Relaxed structures from a DFT study of a vacancy of O next to a vacancy of Ti in TiO2 (I41/amd)

They can include metastable forms, forms that only their symmetry keeps from distorting, and reference structures, such as a clean host or a free molecule. Many lattices were held, and may come from another functional. Learned potentials proposed many of the starting structures, and made any amorphous part.

A supercell with the defect (107 O and 53 Ti atoms, charge -1, net moment 1 μB), relaxed in HSE06:
160
Lattice="-3.7775 7.5551 9.5809 -7.5551 3.7775 -9.5809 -13.2214 -1.8888 4.7904" pbc="T T T"
O -15.113 2.846 -6.409
O -11.356 2.859 -6.37
O -7.551 2.84 -6.315
Ti -13.24 2.859 -5.968
Ti -9.49 2.879 -5.955
Ti -5.614 2.832 -5.949
O -13.229 4.733 -5.553
O -9.444 4.739 -5.535
O -17.004 2.829 -4.009
O -13.239 2.839 -3.999
O -5.645 2.832 -3.975
O -9.454 2.853 -3.97
O -9.487 6.637 -3.986
Ti -16.997 4.709 -3.602
Ti -13.21 4.731 -3.589
Ti -9.46 4.749 -3.559
O -11.336 4.717 -3.174
O -15.119 4.753 -3.187
O -7.547 4.754 -3.172
O -1.891 0.968 -1.659
O -13.32 8.558 -1.696
O -9.334 8.561 -1.686
O -16.971 0.945 -1.584
O -13.219 0.923 -1.608
O -9.441 0.937 -1.607
O -5.66 0.945 -1.615
O -20.763 4.724 -1.592
O -17.007 4.707 -1.633
O -13.24 4.684 -1.618
O -9.431 4.691 -1.605
O -5.656 4.716 -1.605
Ti -15.092 0.924 -1.182
Ti -11.335 0.93 -1.178
Ti -7.546 0.945 -1.195
Ti -3.772 0.939 -1.204
Ti -18.87 4.705 -1.178
Ti -15.101 4.727 -1.199
Ti -11.34 4.744 -1.166
Ti -7.554 4.728 -1.183
O -18.874 2.827 -0.76
O -15.113 2.827 -0.768
O -11.337 2.784 -0.755
O -7.541 2.828 -0.773
O -3.77 2.828 -0.776
O -11.337 6.492 -0.763
O -18.874 6.605 -0.802
O -15.112 6.605 -0.788
O -7.545 6.607 -0.786
O -15.105 0.933 0.786
O -11.333 0.904 0.793
O -7.555 0.941 0.785
O -3.769 0.943 0.783
O -18.836 4.715 0.775
O -15.096 4.717 0.777
O -11.34 4.661 0.826
O -7.56 4.717 0.784
O -15.1 8.506 0.777
O -11.334 8.518 0.9
Ti -11.325 6.681 1.035
Ti -18.894 2.826 1.22
Ti -15.131 2.826 1.186
Ti -11.312 2.845 1.183
Ti -7.551 2.829 1.201
Ti -3.77 2.814 1.197
Ti -18.828 6.61 1.193
Ti -15.083 6.615 1.19
Ti -7.581 6.625 1.194
Ti -15.109 10.376 1.207
Ti -22.573 6.62 1.308
Ti -11.326 10.185 1.383
O -16.986 2.831 1.628
O -13.23 2.826 1.647
O -9.443 2.809 1.618
O -5.658 2.824 1.612
O -20.69 6.592 1.559
O -16.958 6.606 1.606
O -13.206 6.618 1.602
O -9.454 6.603 1.589
O -13.248 10.388 1.692
O -11.329 -0.924 3.133
O -15.104 2.834 3.195
O -11.341 2.816 3.197
O -7.561 2.799 3.173
O -3.767 2.859 3.169
O -18.84 6.621 3.153
O -15.091 6.625 3.164
O -11.332 6.625 3.208
O -7.573 6.635 3.151
Ti -13.221 -0.71 3.486
Ti -9.451 -0.955 3.583
Ti -16.987 2.837 3.611
Ti -9.452 2.824 3.594
Ti -5.676 2.876 3.592
Ti -1.903 2.873 3.616
Ti -13.218 2.958 3.552
Ti -20.794 6.617 3.575
Ti -16.986 6.623 3.592
Ti -9.496 6.603 3.567
Ti -5.697 6.553 3.568
Ti -13.183 6.675 3.55
O -5.779 4.712 3.923
O -9.442 0.93 4.006
O -16.988 4.721 4.016
O -9.447 4.713 3.988
O -13.221 4.752 4.016
O -20.747 8.511 4.022
O -16.99 8.507 4.022
O -13.233 8.527 4.023
O -9.431 8.501 4.022
O -13.224 0.993 4.128
O -13.22 -1.619 4.993
O -16.972 2.826 5.577
O -9.511 2.819 5.56
O -5.621 2.854 5.582
O -20.772 6.615 5.568
O -17.003 6.614 5.572
O -9.481 6.606 5.557
O -5.648 6.575 5.564
O -13.226 6.658 5.573
O -13.232 2.925 5.653
Ti -17.012 4.727 5.989
Ti -9.489 4.721 5.97
O -3.775 4.726 5.952
Ti -20.769 8.493 5.997
Ti -16.998 8.5 5.988
Ti -9.449 8.478 5.984
Ti -13.229 8.55 6.011
Ti -13.217 1.211 6.068
Ti -5.752 4.717 6.082
Ti -13.239 4.87 6.051
O -7.634 4.693 6.345
O -15.074 0.878 6.399
O -11.367 0.881 6.389
O -18.89 4.717 6.391
O -11.359 4.748 6.4
O -15.124 4.76 6.407
O -18.884 8.5 6.416
O -15.114 8.512 6.413
O -11.334 8.514 6.413
O -7.561 8.456 6.392
O -22.632 8.485 6.477
O -9.47 4.733 7.943
O -17.012 4.679 7.965
O -13.224 4.78 7.971
Ti -15.133 4.667 8.383
Ti -11.302 4.716 8.387
Ti -7.516 4.729 8.365
O -15.006 2.823 8.706
O -18.896 6.592 8.795
O -15.111 6.585 8.798
O -11.32 6.618 8.805
O -7.568 6.625 8.814
O -15.145 4.681 10.362
O -11.284 4.721 10.351
Ti -18.9 6.572 10.742
Ti -15.089 6.595 10.742
Ti -11.318 6.609 10.771
O -17.002 6.583 11.141
O -13.207 6.56 11.179
O -9.438 6.616 11.208
